Relaxed structures from a DFT study of an O vacancy near the interface of Al2O3 on GaN(0001)

They can include metastable forms and reference structures, such as a clean host or a free molecule. Learned potentials proposed many of the starting structures, and made any amorphous part.

A periodic cell (Al52Ga75H4N75O78, charge +1, net moment 1 μB), relaxed in HSE06:
284
Lattice="11.4785 0 0 -0.4415 11.47 0 -0.3313 -0.3754 23.6772" pbc="T T T"
N 4.758 6.275 0.042
N 0.81 10.088 0.034
N 5.639 3.23 0.142
N 2.554 3.989 0.1
N 7.884 5.479 0.066
N 0.361 1.683 0.214
N 8.772 2.45 0.158
N 10.984 4.771 0.182
N 6.991 8.556 0.163
N 3.934 9.399 0.194
N 6.559 0.177 0.259
N 1.707 7.061 0.257
N 10.056 7.834 0.274
N 9.172 10.886 0.288
Ga 5.173 1.455 0.748
Ga 2.176 2.192 0.737
Ga 6.542 6.743 0.731
Ga 2.56 10.636 0.742
Ga 10.507 2.996 0.814
Ga 7.422 3.741 0.768
Ga 4.331 4.528 0.759
Ga 1.259 5.247 0.825
Ga 9.596 6.015 0.816
Ga 3.522 7.573 0.767
Ga 0.356 8.349 0.823
Ga 5.699 9.825 0.842
Ga 10.981 11.332 0.805
Ga 8.323 0.721 0.879
Ga 8.707 9.076 0.891
N 5.197 1.435 2.706
N 2.132 2.202 2.693
N 7.424 3.728 2.728
N 4.322 4.505 2.716
N 6.539 6.784 2.71
N 3.459 7.567 2.723
N 2.553 10.629 2.704
N 10.969 11.374 2.745
N 8.305 0.69 2.799
N 10.523 2.969 2.752
N 1.249 5.264 2.757
N 9.63 6.019 2.761
N 0.37 8.332 2.759
N 8.742 9.09 2.812
N 5.667 9.857 2.772
Ga 5.649 3.223 3.342
Ga 6.527 0.179 3.39
Ga 3.442 0.93 3.367
Ga 0.373 1.691 3.376
Ga 8.751 2.477 3.4
Ga 2.569 3.98 3.371
Ga 10.96 4.754 3.394
Ga 7.854 5.515 3.367
Ga 4.776 6.287 3.357
Ga 1.699 7.052 3.381
Ga 10.079 7.806 3.392
Ga 6.971 8.562 3.396
Ga 3.883 9.355 3.359
Ga 0.811 10.11 3.398
Ga 9.198 10.879 3.407
N 6.529 0.18 5.331
N 3.433 0.933 5.318
N 0.362 1.688 5.328
N 8.753 2.466 5.346
N 5.648 3.224 5.3
N 2.551 3.981 5.325
N 10.955 4.748 5.344
N 7.857 5.522 5.315
N 4.766 6.293 5.309
N 1.678 7.044 5.331
N 10.076 7.809 5.34
N 6.976 8.587 5.34
N 3.875 9.356 5.314
N 0.797 10.105 5.342
N 9.198 10.88 5.351
Ga 7.413 3.739 5.942
Ga 4.323 4.503 5.925
Ga 6.535 6.799 5.942
Ga 3.44 7.57 5.946
Ga -0.074 -0.089 5.993
Ga 8.299 0.675 5.966
Ga 5.195 1.446 5.952
Ga 2.115 2.2 5.98
Ga 10.524 2.961 5.978
Ga 1.238 5.264 5.978
Ga 9.622 6.025 5.957
Ga 0.36 8.32 5.978
Ga 8.754 9.09 5.964
Ga 5.64 9.865 5.954
Ga 2.555 10.624 5.975
N -0.066 -0.099 7.949
N 8.296 0.666 7.916
N 5.178 1.447 7.899
N 2.103 2.199 7.941
N 10.528 2.949 7.936
N 7.413 3.738 7.889
N 4.313 4.512 7.869
N 9.614 6.022 7.906
N 6.537 6.817 7.884
N 3.427 7.576 7.897
N 0.358 8.314 7.933
N 8.766 9.092 7.915
N 5.631 9.879 7.904
N 2.539 10.626 7.924
N 1.225 5.261 7.95
Ga 6.514 0.198 8.548
Ga 8.741 2.454 8.514
Ga 5.635 3.233 8.489
Ga 2.571 3.979 8.537
Ga 7.841 5.529 8.518
Ga 4.766 6.301 8.475
Ga 6.979 8.617 8.498
Ga 3.865 9.361 8.539
Ga 3.426 0.927 8.58
Ga 0.356 1.666 8.62
Ga 10.915 4.748 8.552
Ga 1.68 7.053 8.565
Ga 10.073 7.795 8.555
Ga 0.799 10.082 8.606
Ga 9.199 10.879 8.563
N 8.739 2.463 10.449
N 5.625 3.255 10.416
N 4.771 6.32 10.4
N 6.987 8.667 10.433
N 6.487 0.243 10.502
N 3.396 0.921 10.541
N 2.589 3.978 10.505
N 10.878 4.745 10.528
N 7.804 5.538 10.473
N 10.075 7.769 10.509
N 3.848 9.373 10.486
N 9.217 10.89 10.513
N 0.347 1.635 10.624
N 1.694 7.024 10.555
N 0.807 10.02 10.577
Ga 7.39 3.728 11.003
Ga 4.369 4.556 11.046
Ga 1.215 5.218 11.003
Ga 6.503 6.869 11.028
Ga 8.283 0.682 11.138
Ga 10.471 2.932 11.103
Ga 3.483 7.582 11.08
Ga 8.772 9.112 11.057
Ga 5.629 9.916 11.052
Ga 5.147 1.52 11.15
Ga 2.125 2.214 11.194
Ga 9.532 6.03 11.173
Ga 0.342 8.237 11.231
Ga 2.538 10.614 11.214
Ga -0.512 11.269 11.275
H 8.342 0.687 12.679
O 7.316 3.4 12.829
O 1.045 5.03 12.847
O 6.534 7.375 12.8
O 4.786 1.937 12.922
O 4.729 4.763 12.903
O 3.839 7.487 12.894
O 9.044 8.968 12.897
O 5.313 9.964 12.872
O 1.839 2.466 13.046
O 9.003 6.17 13.013
O 10.386 3.002 13.051
O -0.26 10.686 13.081
O 2.545 10.841 13.127
O 0.222 7.857 13.152
Al 8.079 7.684 13.6
Al 5.585 3.31 13.685
Al 0.5 3.558 13.75
Al 8.711 2.869 13.819
Al 5.257 8.35 13.793
Al 3.996 6.043 13.912
Al 0.82 6.385 13.946
Al 4.167 10.845 13.936
Al 10.553 9.192 14.014
Al 1.098 11.125 14.307
Al 2.82 2.422 14.54
O 8.627 1.317 14.711
Al 9.33 5.727 14.693
O 2.404 6.179 14.774
O 6.935 8.609 14.826
O -0.354 5.301 14.86
O 5.505 0.463 14.991
O 4.096 3.608 15.02
O 5.077 6.816 15.042
O 9.672 7.592 15.015
O 4.251 9.394 14.996
O 0.345 0.79 15.107
O 6.653 2.967 15.13
O 8.996 4.028 15.109
O 9.404 10.198 15.212
Al 10.086 0.457 15.327
O 2.996 0.8 15.282
O 0.656 9.634 15.267
O 1.293 3.152 15.357
Al 7.001 1.184 15.547
O 7.59 5.986 15.499
Al 7.888 9.65 15.911
Al 7.471 4.257 16.09
Al 6.482 7.288 16.092
Al 4.498 0.85 16.468
Al 0.489 1.97 16.53
Al 2.393 6.482 16.522
O 7.224 11.112 16.526
Al 4.359 4.027 16.737
Al -0.294 5.115 16.676
Al 4.053 9.142 16.695
O 10.253 1.399 16.802
Al 9.599 7.675 16.8
O 2.554 8.209 16.841
O 0.724 6.463 16.916
Al 0.936 9.071 16.914
O 7.965 8.266 17.035
O 6.146 1.47 17.169
O 5.984 4.591 17.199
O 9.649 5.933 17.201
O 3.859 2.418 17.328
O 5.314 8.003 17.349
O 3.968 10.781 17.441
O -0.204 3.549 17.489
O 3.264 5.261 17.459
O 10.74 8.801 17.52
O 8.258 3.645 17.663
O 1.379 1.304 17.995
Al 9.553 2.471 17.985
Al 7.139 0.383 18.052
O 1.539 9.851 18.458
Al 2.798 2.137 18.637
Al 6.782 3.987 18.73
O 8.471 1.212 18.757
Al 9.196 5.747 18.944
Al 5.065 7.66 19.095
Al 1.461 -0.101 19.24
O 2.08 3.645 19.247
Al 10.208 9.23 19.237
O 5.886 10.842 19.236
O 8.632 10.147 19.346
Al 4.069 10.708 19.332
O -0.68 10.988 19.344
Al 0.233 3.526 19.437
Al 2.9 5.355 19.39
O 9.718 7.375 19.447
O 3.77 8.884 19.369
O 3.269 0.646 19.531
O 10.541 2.208 19.485
O 10.789 5.073 19.486
O 1.675 6.694 19.478
Al 9.816 0.492 19.678
O 7.731 5.158 19.713
O 4.466 6.149 19.7
Al 2.004 8.487 19.668
O 6.519 8.107 19.916
Al 7.069 9.721 19.883
Al -0.078 6.742 19.993
O 0.204 8.58 20.163
O 1.59 -0.245 21.151
O 0.556 3.596 21.322
O 2.967 5.083 21.278
O 3.978 10.699 21.275
O 9.318 0.631 21.421
O 6.755 2.095 21.412
O 3.595 2.358 21.533
O 2.117 8.697 21.482
O 9.006 3.839 21.633
O 5.804 4.679 21.591
O 7.225 9.774 21.646
Al 3.193 0.514 21.676
Al 7.591 5.084 21.699
Al 4.486 5.923 21.705
O 10.857 6.299 21.672
O 7.999 6.879 21.744
O 10.006 9.261 21.713
O 4.87 7.724 21.763
Al 0.52 9.604 21.781
Al 5.356 2.942 21.942
Al 2.273 3.615 21.909
Al 6.648 8.076 21.907
Al 8.384 2.127 21.959
Al 10.646 4.501 22.006
Al 3.723 9.073 22.024
Al 9.619 7.512 22.113
Al 8.761 10.474 22.149
H 6.263 -0.216 22.917
H 0.007 1.295 22.872
H 1.356 6.686 22.918
N 3.116 0.536 23.647

A periodic cell (Al52Ga75H4N75O78), relaxed in HSE06:
284
Lattice="11.4785 0 0 -0.4415 11.47 0 -0.3313 -0.3754 23.6772" pbc="T T T"
N 0.798 10.091 0.037
N 8.758 2.462 0.136
N 5.613 3.245 0.051
N 2.539 4.007 0.072
N 10.965 4.789 0.144
N 7.878 5.503 0.061
N 6.547 0.18 0.248
N 0.347 1.692 0.203
N 4.744 6.278 0.166
N 6.969 8.561 0.158
N 3.911 9.382 0.184
N 1.69 7.069 0.258
N 10.052 7.838 0.295
N 9.164 10.894 0.285
Ga 5.165 1.478 0.704
Ga 2.167 2.203 0.708
Ga 7.387 3.752 0.714
Ga 2.549 10.639 0.738
Ga 10.491 3.012 0.79
Ga 4.313 4.49 0.767
Ga 1.24 5.248 0.804
Ga 9.586 6.013 0.815
Ga 6.559 6.754 0.768
Ga 3.487 7.588 0.818
Ga 0.348 8.362 0.837
Ga 5.675 9.833 0.83
Ga 10.973 11.341 0.802
Ga 8.31 0.734 0.863
Ga 8.69 9.088 0.887
N 5.19 1.446 2.683
N 2.121 2.209 2.678
N 10.512 2.978 2.736
N 7.408 3.735 2.7
N 4.312 4.499 2.724
N 1.238 5.269 2.746
N 6.535 6.792 2.733
N 2.545 10.632 2.706
N 10.96 11.38 2.744
N 8.296 0.697 2.788
N 9.622 6.023 2.764
N 3.443 7.573 2.756
N 0.36 8.337 2.771
N 8.729 9.097 2.81
N 5.654 9.861 2.767
Ga 5.646 3.223 3.341
Ga 6.516 0.188 3.377
Ga 3.436 0.941 3.351
Ga 0.363 1.701 3.366
Ga 8.738 2.488 3.385
Ga 2.555 3.983 3.369
Ga 10.952 4.757 3.394
Ga 7.848 5.51 3.369
Ga 4.768 6.284 3.362
Ga 1.68 7.051 3.395
Ga 10.065 7.811 3.395
Ga 6.962 8.573 3.406
Ga 3.873 9.366 3.373
Ga 0.803 10.118 3.403
Ga 9.187 10.888 3.404
N 6.523 0.185 5.324
N 3.427 0.939 5.308
N 0.353 1.695 5.322
N 8.746 2.472 5.337
N 5.647 3.228 5.3
N 2.544 3.986 5.325
N 10.949 4.752 5.346
N 7.853 5.522 5.319
N 4.763 6.294 5.314
N 1.669 7.045 5.342
N 10.067 7.812 5.344
N 6.971 8.591 5.348
N 3.87 9.361 5.324
N 0.789 10.109 5.346
N 9.19 10.884 5.35
Ga 4.319 4.504 5.929
Ga -0.083 -0.082 5.995
Ga 8.293 0.683 5.968
Ga 5.19 1.451 5.952
Ga 2.108 2.204 5.979
Ga 10.515 2.966 5.983
Ga 7.411 3.742 5.955
Ga 1.23 5.264 5.991
Ga 9.616 6.027 5.968
Ga 6.534 6.799 5.953
Ga 3.436 7.571 5.952
Ga 0.35 8.324 5.988
Ga 8.749 9.094 5.976
Ga 5.638 9.872 5.961
Ga 2.548 10.632 5.977
N -0.072 -0.094 7.95
N 8.295 0.67 7.919
N 5.177 1.453 7.897
N 2.099 2.202 7.939
N 10.523 2.953 7.942
N 7.416 3.742 7.903
N 4.315 4.513 7.872
N 9.611 6.023 7.917
N 6.542 6.816 7.896
N 3.428 7.575 7.9
N 0.35 8.314 7.94
N 8.767 9.092 7.924
N 5.634 9.883 7.906
N 2.535 10.63 7.924
N 1.22 5.262 7.96
Ga 8.74 2.455 8.538
Ga 5.636 3.237 8.504
Ga 2.573 3.981 8.543
Ga 4.77 6.302 8.489
Ga 6.98 8.619 8.515
Ga 3.865 9.364 8.537
Ga 6.512 0.204 8.556
Ga 3.425 0.933 8.582
Ga 0.351 1.67 8.63
Ga 10.908 4.75 8.578
Ga 7.845 5.531 8.554
Ga 1.679 7.057 8.575
Ga 10.069 7.791 8.582
Ga 0.792 10.084 8.611
Ga 9.196 10.88 8.579
N 5.63 3.258 10.429
N 4.782 6.321 10.41
N 6.989 8.67 10.446
N 6.483 0.252 10.504
N 3.399 0.927 10.537
N 8.741 2.459 10.473
N 2.6 3.979 10.503
N 7.815 5.537 10.514
N 10.071 7.757 10.534
N 3.853 9.375 10.475
N 9.217 10.886 10.525
N 0.344 1.636 10.626
N 10.877 4.746 10.55
N 1.699 7.03 10.557
N 0.801 10.019 10.573
Ga 7.392 3.723 11.042
Ga 1.224 5.218 11.003
Ga 10.474 2.931 11.14
Ga 4.376 4.559 11.07
Ga 6.512 6.873 11.064
Ga 3.491 7.588 11.083
Ga 8.773 9.11 11.092
Ga 5.63 9.924 11.057
Ga 8.28 0.676 11.164
Ga 5.144 1.527 11.168
Ga 2.123 2.216 11.196
Ga 0.34 8.237 11.249
Ga 2.538 10.611 11.197
Ga 9.537 6.025 11.262
Ga -0.51 11.269 11.294
H 8.315 0.635 12.702
O 1.091 5.032 12.835
O 6.581 7.387 12.828
O 4.777 1.958 12.939
O 7.314 3.38 12.863
O 4.759 4.78 12.918
O 3.879 7.507 12.885
O 9.071 8.955 12.92
O 5.321 9.99 12.87
O 1.843 2.462 13.034
O 10.395 3.009 13.077
O 9.043 6.143 13.119
O -0.251 10.699 13.091
O 2.548 10.819 13.08
O 0.229 7.851 13.156
Al 5.6 3.317 13.743
Al 8.132 7.667 13.661
Al 0.517 3.585 13.778
Al 5.293 8.383 13.802
Al 8.717 2.91 13.881
Al 4.029 6.073 13.917
Al 0.838 6.38 13.938
Al 4.151 10.882 13.931
Al 10.565 9.191 14.067
Al 1.125 11.12 14.303
Al 2.864 2.394 14.508
O 8.656 1.328 14.728
O -0.285 5.244 14.838
O 2.428 6.196 14.758
O 6.963 8.627 14.845
Al 9.349 5.746 14.887
O 5.545 0.462 14.978
O 4.135 3.587 15.011
O 4.249 9.421 14.972
O 5.083 6.869 15.053
O 9.664 7.629 15.096
O 3.052 0.724 15.185
O 0.407 0.771 15.17
O 6.681 2.977 15.2
O 8.987 4.03 15.172
O 0.701 9.611 15.236
O 9.434 10.243 15.211
O 1.359 3.128 15.341
Al 10.133 0.495 15.353
Al 7.028 1.176 15.563
O 7.552 5.969 15.596
Al 7.952 9.642 15.933
Al 6.501 7.317 16.113
Al 7.473 4.247 16.258
Al 4.515 0.818 16.455
Al 2.418 6.488 16.505
O 7.255 11.102 16.546
Al 0.581 1.988 16.586
Al -0.175 5.094 16.644
Al 4.071 9.152 16.659
O 10.304 1.469 16.812
Al 4.364 3.956 16.756
O 2.593 8.21 16.839
O 0.734 6.537 16.881
Al 0.96 9.05 16.886
O 9.716 5.843 16.98
Al 9.613 7.622 17.002
O 7.966 8.274 17.069
O 6.138 1.442 17.17
O 3.791 2.332 17.223
O 5.946 4.589 17.295
O 5.336 8.063 17.345
O 3.213 5.203 17.407
O 10.75 8.907 17.444
O 3.969 10.756 17.447
O 0.004 3.572 17.501
O 8.497 3.833 17.763
Al 9.535 2.461 18.019
Al 7.129 0.378 18.059
O 1.471 1.337 18.069
O 1.543 9.819 18.471
O 8.482 1.185 18.748
Al 2.974 2.185 18.742
Al 9.027 5.374 18.707
O 9.694 7.252 19.027
Al 5.08 7.69 19.064
Al 10.237 9.263 19.137
Al 1.498 -0.091 19.221
Al 5.855 4.545 19.177
O 5.885 10.824 19.245
O 2.091 3.632 19.338
Al 4.067 10.664 19.344
O -0.656 10.998 19.319
Al 0.257 3.505 19.401
O 10.677 4.978 19.444
Al 2.973 5.274 19.355
O 4.652 6.043 19.447
O 3.745 8.825 19.418
O 8.661 10.13 19.377
O 10.557 2.193 19.482
O 1.674 6.613 19.456
O 3.321 0.602 19.574
Al 9.842 0.493 19.677
O 7.515 5.214 19.719
Al 1.95 8.416 19.652
Al -0.197 6.667 19.826
Al 7.085 9.728 19.891
O 6.489 8.133 19.953
O 0.119 8.496 20.095
O 1.576 -0.28 21.145
O 0.536 3.64 21.315
O 3.046 5.128 21.286
O 3.963 10.644 21.301
O 9.324 0.638 21.416
O 6.735 2.071 21.408
O 3.5 2.32 21.549
O 2.046 8.65 21.47
O 8.968 3.859 21.598
O 5.801 4.764 21.629
Al 7.597 5.137 21.639
O 10.777 6.314 21.566
Al 3.174 0.483 21.664
O 8.014 6.928 21.736
O 10.021 9.261 21.74
O 7.229 9.781 21.657
Al 5.299 2.953 21.753
O 4.829 7.66 21.757
Al 0.48 9.585 21.767
Al 8.361 2.139 21.929
Al 2.259 3.64 21.852
Al 10.608 4.524 21.947
Al 6.629 8.081 21.895
Al 4.471 5.91 21.967
Al 3.666 9.023 22.003
Al 9.624 7.525 22.147
Al 8.766 10.482 22.144
H 6.254 -0.217 22.907
H -0.011 1.299 22.862
H 1.355 6.72 22.917
N 3.102 0.527 23.647

A periodic cell (Al52Ga75H4N75O78), relaxed in HSE06:
284
Lattice="11.4785 0 0 -0.4415 11.47 0 -0.3313 -0.3754 23.6772" pbc="T T T"
N 2.558 4.005 0.045
N 7.876 5.494 0.047
N 0.807 10.1 0.021
N 8.763 2.458 0.132
N 5.627 3.24 0.097
N 10.972 4.784 0.108
N 6.557 0.175 0.247
N 0.357 1.692 0.191
N 4.76 6.271 0.166
N 1.7 7.069 0.244
N 6.979 8.555 0.152
N 3.92 9.377 0.175
N 10.061 7.835 0.281
N 9.17 10.889 0.28
Ga 5.174 1.461 0.722
Ga 2.178 2.204 0.689
Ga 7.412 3.749 0.735
Ga 2.559 10.643 0.718
Ga 10.503 3.014 0.773
Ga 4.312 4.493 0.779
Ga 1.244 5.244 0.778
Ga 9.599 6.007 0.792
Ga 6.57 6.752 0.77
Ga 3.494 7.586 0.811
Ga 0.358 8.365 0.819
Ga 5.684 9.826 0.825
Ga 10.981 11.342 0.792
Ga 8.322 0.729 0.861
Ga 8.701 9.083 0.881
N 5.198 1.442 2.689
N 2.13 2.209 2.663
N 10.52 2.978 2.723
N 7.419 3.734 2.708
N 4.318 4.499 2.728
N 1.244 5.266 2.726
N 9.629 6.02 2.746
N 6.544 6.79 2.732
N 3.451 7.571 2.749
N 2.554 10.633 2.69
N 10.968 11.38 2.735
N 8.304 0.695 2.785
N 0.369 8.337 2.757
N 8.737 9.094 2.804
N 5.662 9.858 2.761
Ga 3.439 0.94 3.349
Ga 5.653 3.222 3.344
Ga 6.526 0.183 3.378
Ga 0.371 1.702 3.356
Ga 8.75 2.485 3.384
Ga 2.557 3.982 3.364
Ga 10.959 4.756 3.382
Ga 7.86 5.512 3.37
Ga 4.775 6.285 3.363
Ga 1.686 7.048 3.384
Ga 10.075 7.808 3.384
Ga 6.97 8.572 3.404
Ga 3.879 9.366 3.366
Ga 0.811 10.117 3.393
Ga 9.196 10.885 3.399
N 6.529 0.184 5.323
N 3.432 0.939 5.304
N 0.359 1.695 5.314
N 8.753 2.472 5.334
N 5.652 3.228 5.299
N 2.548 3.986 5.319
N 10.954 4.752 5.336
N 7.86 5.523 5.317
N 4.768 6.295 5.314
N 1.674 7.044 5.333
N 10.074 7.81 5.334
N 6.976 8.59 5.345
N 3.875 9.361 5.317
N 0.796 10.109 5.338
N 9.197 10.883 5.345
Ga 4.322 4.504 5.928
Ga -0.075 -0.082 5.99
Ga 8.301 0.682 5.965
Ga 5.195 1.45 5.951
Ga 2.113 2.204 5.977
Ga 10.522 2.966 5.98
Ga 7.417 3.742 5.953
Ga 1.234 5.265 5.988
Ga 9.624 6.028 5.966
Ga 6.539 6.799 5.954
Ga 3.44 7.572 5.951
Ga 0.356 8.324 5.982
Ga 8.756 9.092 5.972
Ga 5.643 9.87 5.959
Ga 2.554 10.631 5.975
N -0.066 -0.093 7.945
N 8.3 0.671 7.914
N 5.179 1.454 7.895
N 2.101 2.203 7.936
N 10.526 2.954 7.939
N 7.418 3.744 7.9
N 4.315 4.515 7.87
N 9.614 6.024 7.914
N 6.545 6.816 7.896
N 3.431 7.577 7.901
N 0.354 8.316 7.936
N 8.771 9.091 7.92
N 5.636 9.882 7.904
N 2.54 10.632 7.921
N 1.222 5.263 7.957
Ga 8.742 2.456 8.535
Ga 5.637 3.239 8.502
Ga 2.574 3.982 8.545
Ga 4.772 6.302 8.492
Ga 6.983 8.619 8.514
Ga 3.868 9.367 8.541
Ga 6.517 0.203 8.55
Ga 3.426 0.935 8.585
Ga 0.354 1.672 8.631
Ga 10.91 4.751 8.578
Ga 7.849 5.531 8.556
Ga 1.681 7.059 8.575
Ga 10.073 7.791 8.584
Ga 0.798 10.085 8.611
Ga 9.202 10.88 8.572
N 5.628 3.263 10.425
N 4.782 6.321 10.415
N 6.991 8.671 10.444
N 6.49 0.249 10.494
N 3.398 0.932 10.538
N 8.737 2.461 10.469
N 2.597 3.981 10.506
N 10.875 4.747 10.549
N 7.816 5.538 10.515
N 10.074 7.757 10.536
N 3.854 9.381 10.481
N 9.222 10.886 10.516
N 0.345 1.64 10.627
N 1.698 7.033 10.558
N 0.808 10.022 10.574
Ga 7.388 3.725 11.047
Ga 1.221 5.221 11.006
Ga 10.469 2.932 11.139
Ga 4.373 4.559 11.078
Ga 6.515 6.875 11.065
Ga 3.491 7.591 11.083
Ga 8.776 9.112 11.09
Ga 5.634 9.926 11.06
Ga 8.284 0.674 11.157
Ga 5.154 1.525 11.159
Ga 2.123 2.22 11.21
Ga 2.54 10.621 11.213
Ga 9.535 6.025 11.27
Ga 0.341 8.243 11.255
Ga -0.509 11.27 11.29
H 8.328 0.628 12.693
O 1.077 5.04 12.835
O 6.584 7.392 12.828
O 4.818 1.922 12.928
O 7.296 3.39 12.868
O 4.725 4.765 12.936
O 3.88 7.511 12.884
O 9.072 8.961 12.919
O 5.332 9.997 12.877
O 1.827 2.475 13.047
O 10.368 3.014 13.07
O 9.034 6.142 13.128
O -0.246 10.694 13.078
O 2.552 10.853 13.102
O 0.226 7.862 13.165
Al 5.577 3.298 13.75
Al 8.138 7.674 13.663
Al 0.478 3.598 13.781
Al 5.296 8.381 13.805
Al 8.692 2.909 13.88
Al 4.013 6.082 13.92
Al 0.82 6.383 13.942
Al 4.163 10.886 13.935
Al 10.564 9.209 14.068
Al 1.106 11.16 14.308
Al 2.784 2.416 14.56
O 8.598 1.322 14.712
O -0.309 5.241 14.824
O 2.413 6.209 14.763
O 6.964 8.62 14.85
Al 9.329 5.741 14.908
O 5.474 0.48 15.028
O 4.096 3.555 15.034
O 4.249 9.416 14.971
O 0.351 0.812 15.109
O 5.08 6.867 15.051
O 9.649 7.628 15.106
O 6.643 2.979 15.216
O 8.964 4.02 15.177
O 0.691 9.657 15.247
O 9.426 10.25 15.207
Al 10.091 0.513 15.331
O 2.976 0.771 15.25
O 1.301 3.163 15.356
Al 6.98 1.174 15.579
O 7.529 5.951 15.632
Al 7.956 9.635 15.939
Al 6.497 7.318 16.117
Al 7.454 4.229 16.276
Al 4.442 0.851 16.52
Al 2.391 6.499 16.514
O 7.233 11.092 16.535
Al 0.566 1.95 16.602
Al -0.177 5.047 16.626
Al 4.057 9.153 16.659
O 10.253 1.472 16.788
Al 4.321 3.947 16.763
O 2.559 8.227 16.844
O 0.723 6.476 16.906
Al 0.964 9.143 16.904
O 9.715 5.817 16.969
Al 9.621 7.604 17.023
O 7.969 8.269 17.078
O 6.126 1.436 17.206
O 5.917 4.548 17.331
O 5.319 8.052 17.345
O 3.794 2.36 17.365
O 3.211 5.229 17.42
O -0.017 3.547 17.518
O 10.763 8.902 17.458
O 3.953 10.748 17.459
O 8.487 3.817 17.775
O 1.359 1.276 18.014
Al 9.54 2.453 18.027
Al 7.138 0.36 18.058
O 1.556 9.866 18.496
Al 9.048 5.342 18.709
O 8.48 1.173 18.76
O 9.695 7.203 19.014
Al 3.615 2.464 19.145
Al 5.077 7.68 19.063
Al 10.261 9.289 19.146
Al 1.508 0.005 19.184
Al 5.843 4.564 19.178
O 5.895 10.797 19.237
Al 4.075 10.66 19.34
Al 0.328 3.425 19.367
O 2.184 3.627 19.415
Al 2.94 5.32 19.354
O 4.657 6.02 19.447
O 3.746 8.812 19.423
O 8.668 10.116 19.355
O -0.64 10.99 19.401
O 10.547 2.183 19.498
O 10.703 4.931 19.473
O 1.674 6.636 19.45
O 3.426 0.672 19.607
Al 1.941 8.442 19.647
Al 9.85 0.491 19.683
O 7.502 5.177 19.72
Al -0.192 6.647 19.808
O 6.495 8.107 19.945
Al 7.098 9.702 19.872
O 0.117 8.484 20.087
O 1.619 -0.25 21.131
O 0.548 3.594 21.309
O 3.034 5.178 21.298
O 3.995 10.625 21.303
O 9.311 0.628 21.42
O 6.734 2.085 21.401
O 3.566 2.363 21.496
O 2.046 8.667 21.463
Al 3.214 0.475 21.63
O 8.964 3.847 21.588
O 5.78 4.722 21.584
Al 7.6 5.119 21.634
O 10.789 6.309 21.555
O 7.239 9.763 21.641
O 8.021 6.909 21.727
O 10.026 9.258 21.733
Al 0.487 9.616 21.742
Al 2.261 3.666 21.813
O 4.84 7.647 21.753
Al 8.368 2.132 21.922
Al 5.331 2.942 21.87
Al 10.618 4.509 21.889
Al 6.64 8.07 21.887
Al 4.475 5.906 21.973
Al 3.673 9.011 21.992
Al 9.636 7.518 22.131
Al 8.768 10.472 22.139
H 0.003 1.3 22.849
H 6.256 -0.225 22.905
H 1.368 6.724 22.903
N 3.125 0.539 23.623
